Relaxed structures: Ge0.875Sn0.125/Si0.5Ge0.5 on Ge(001)

Each layer is strained to the substrate's lattice, and an alloy is one quasirandom cell.

A superlattice of the two layers (Ge65Si26Sn5), relaxed in r2SCAN:
96
Lattice="7.9903 0 0 0 7.9903 0 0 0 33.9086" pbc="T T T"
Ge 4.014 3.994 0.723
Ge 7.974 4.024 0.735
Ge 4.004 7.986 0.732
Ge 7.987 7.957 0.746
Ge 1.993 4.015 2.111
Ge 5.999 4.014 2.185
Ge 1.995 7.966 2.158
Ge 6.001 7.963 2.182
Ge 1.92 2.021 3.488
Ge 6.076 1.992 3.571
Ge 2.017 5.962 3.597
Ge 5.978 5.988 3.656
Ge 0.048 2.017 5.027
Ge 0.027 5.97 5.027
Sn 3.954 2.011 5.051
Ge 3.971 5.962 5.099
Ge 0.104 7.98 6.411
Ge 0.026 4.005 6.503
Ge 3.871 7.911 6.542
Ge 3.979 4.054 6.633
Sn 6.022 0.05 7.938
Ge 1.964 4.026 8.038
Ge 6.035 3.968 7.958
Ge 1.947 7.952 8.023
Ge 1.914 1.992 9.411
Ge 6.089 2.092 9.485
Ge 1.972 5.992 9.535
Sn 5.991 5.923 9.626
Ge 0.028 2.018 10.974
Sn 3.98 2.011 10.982
Ge 0.103 5.983 11.078
Ge 3.872 5.978 11.098
Ge 0.022 0.008 12.437
Ge 0.048 3.995 12.463
Ge 3.947 4.053 12.576
Ge 3.972 7.929 12.551
Ge 6.029 4.025 13.887
Ge 1.958 7.982 13.947
Ge 6.03 7.959 13.9
Ge 1.958 4.002 13.98
Ge 1.905 1.991 15.337
Ge 6.081 2.003 15.273
Ge 1.968 5.996 15.411
Ge 6.022 5.985 15.375
Sn 4.007 2.015 16.811
Ge 7.976 2.022 16.819
Ge 4.007 5.973 16.803
Ge 7.977 5.973 16.852
Si 7.983 3.995 18.231
Ge 7.979 0.006 18.255
Si 4.001 4.09 18.283
Ge 4.004 7.899 18.304
Si 5.997 0.006 19.645
Si 1.991 4.038 19.564
Si 5.998 3.995 19.576
Si 1.992 7.953 19.627
Ge 2.027 2.017 20.926
Si 5.964 2.018 20.924
Si 2 5.978 20.95
Ge 5.994 5.977 20.974
Si 4.025 2.031 22.297
Ge 7.959 2.032 22.307
Si 3.964 5.962 22.298
Ge 0.038 5.962 22.355
Ge 3.995 0.001 23.64
Si 3.995 3.996 23.639
Ge 0.002 0.011 23.719
Si 0.002 3.987 23.715
Ge 2.018 3.959 25.042
Ge 5.974 4.024 25.041
Ge 2.02 0.035 25.105
Ge 5.972 7.962 25.104
Si 2.034 2.017 26.469
Ge 5.961 2.017 26.47
Ge 2.03 5.973 26.465
Si 5.962 5.973 26.467
Ge 0.035 2.032 27.834
Si 3.966 2.032 27.829
Si 4.025 5.958 27.83
Ge 7.961 5.958 27.835
Ge 0.004 0 29.23
Ge 3.995 0.003 29.163
Si 0.003 3.993 29.239
Si 3.996 3.991 29.178
Si 2.019 4.022 30.53
Si 5.975 3.959 30.523
Si 5.973 0.034 30.551
Si 2.022 7.962 30.564
Ge 2.033 2.002 31.893
Si 5.961 1.998 31.89
Si 2.043 5.985 31.885
Ge 5.951 5.989 31.858
Ge 0.017 5.991 33.206
Si 4.027 1.996 33.268
Ge 7.96 1.995 33.262
Si 3.984 5.989 33.262
